Relaxed crystal structures

LiNi4O5 (C2/m), relaxed in r2SCAN:
{"group": "C2/m", "cell": {"a": 9.666, "b": 2.896, "c": 7.14, "beta": 119.16}, "sites": [["Li", "2a", 0, 0, 0], ["Ni", "4i", 0.2031, 0, 0.8033], ["Ni", "4i", 0.4039, 0, 0.6079], ["O", "2c", 0, 0, 0.5], ["O", "4i", 0.2085, 0, 0.3047], ["O", "4i", 0.3946, 0, 0.1111]]}

Sr4Ge3O10 (I4/mmm), relaxed in r2SCAN:
{"group": "I4/mmm", "cell": {"a": 3.817, "c": 27.543}, "sites": [["Sr", "4e", 0, 0, 0.298], ["Sr", "4e", 0, 0, 0.4317], ["Ge", "2a", 0, 0, 0], ["Ge", "4e", 0, 0, 0.1385], ["O", "4c", 0, 0.5, 0], ["O", "4e", 0, 0, 0.0689], ["O", "4e", 0, 0, 0.207], ["O", "8g", 0, 0.5, 0.1375]]}
